Relaxed crystal structures

NiSiO3 (C2/c), relaxed in r2SCAN+U:
{"group": "C2/c", "cell": {"a": 10.001, "b": 8.779, "c": 5.296, "beta": 112.58}, "sites": [["Ni", "4e", 0, 0.0949, 0.25], ["Ni", "4e", 0, 0.7449, 0.25], ["Si", "8f", 0.2063, 0.4099, 0.2017], ["O", "8f", 0.1177, 0.0913, 0.6648], ["O", "8f", 0.123, 0.2506, 0.1537], ["O", "8f", 0.1512, 0.475, 0.8856]]}

Li4Ni3Mn3O12 (P-1), relaxed in r2SCAN+U:
{"group": "P-1", "cell": {"a": 5.788, "b": 5.853, "c": 6.449, "alpha": 103.85, "beta": 102.82, "gamma": 91.94}, "sites": [["Li", "1a", 0, 0, 0], ["Li", "1d", 0.5, 0, 0], ["Li", "2i", 0.1772, 0.6602, 0.6547], ["Ni", "1c", 0, 0.5, 0], ["Ni", "2i", 0.3371, 0.8314, 0.3369], ["Mn", "1e", 0.5, 0.5, 0], ["Mn", "2i", 0.1636, 0.173, 0.6598], ["O", "2i", 0.0648, 0.0707, 0.3446], ["O", "2i", 0.0772, 0.6217, 0.3334], ["O", "2i", 0.2539, 0.2566, 0.9713], ["O", "2i", 0.277, 0.7352, 0.0243], ["O", "2i", 0.4006, 0.415, 0.6896], ["O", "2i", 0.4025, 0.9526, 0.6469]]}

LiNiNbO4 (P4322), relaxed in r2SCAN+U:
{"group": "P4_322", "cell": {"a": 6.052, "c": 8.435}, "sites": [["Nb", "4a", 0, 0.2798, 0], ["Ni", "4b", 0.5, 0.2536, 0], ["Li", "4c", 0.2465, 0.2465, 0.625], ["O", "8d", 0.0197, 0.2386, 0.2337], ["O", "8d", 0.2431, 0.4776, 0.0042]]}

Li5Ni3Mn2O10 (P-1), relaxed in r2SCAN+U:
{"group": "P-1", "cell": {"a": 5.008, "b": 5.02, "c": 7.561, "alpha": 109, "beta": 101.34, "gamma": 100.74}, "sites": [["Li", "1a", 0, 0, 0], ["Li", "2i", 0.1074, 0.2122, 0.7155], ["Li", "2i", 0.2834, 0.5941, 0.0959], ["Ni", "1f", 0.5, 0, 0.5], ["Ni", "2i", 0.1951, 0.3937, 0.3964], ["Mn", "2i", 0.3996, 0.8002, 0.8055], ["O", "2i", 0.0712, 0.6142, 0.8428], ["O", "2i", 0.1793, 0.8089, 0.5664], ["O", "2i", 0.2803, 0.0102, 0.2651], ["O", "2i", 0.3686, 0.1759, 0.9586], ["O", "2i", 0.4498, 0.4262, 0.6581]]}

Li5Ni3Mn2O10 (P1), relaxed in r2SCAN+U:
{"group": "P1", "cell": {"a": 5.054, "b": 5.018, "c": 7.613, "alpha": 109.61, "beta": 103.08, "gamma": 99.32}, "sites": [["Li", "1a", 0.5, 0, 0.5], ["Li", "1a", 0.0837, 0.2102, 0.698], ["Li", "1a", 0.8913, 0.8033, 0.3039], ["Li", "1a", 0.2986, 0.6014, 0.0975], ["Li", "1a", 0.7024, 0.3996, 0.8972], ["Ni", "1a", -0.0038, 0.0039, 0], ["Ni", "1a", 0.197, 0.4071, 0.4028], ["Ni", "1a", 0.7949, 0.6033, 0.5997], ["Mn", "1a", 0.3955, 0.8042, 0.7995], ["Mn", "1a", 0.5985, 0.2085, 0.2058], ["O", "1a", 0.0708, 0.6197, 0.8479], ["O", "1a", 0.938, 0.3926, 0.1701], ["O", "1a", 0.1611, 0.7825, 0.5571], ["O", "1a", 0.829, 0.1987, 0.4333], ["O", "1a", 0.2682, 0.0441, 0.2574], ["O", "1a", 0.7208, 0.9896, 0.7541], ["O", "1a", 0.3647, 0.1826, 0.9553], ["O", "1a", 0.6291, 0.8247, 0.0436], ["O", "1a", 0.4294, 0.43, 0.6458], ["O", "1a", 0.5477, 0.5752, 0.3367]]}
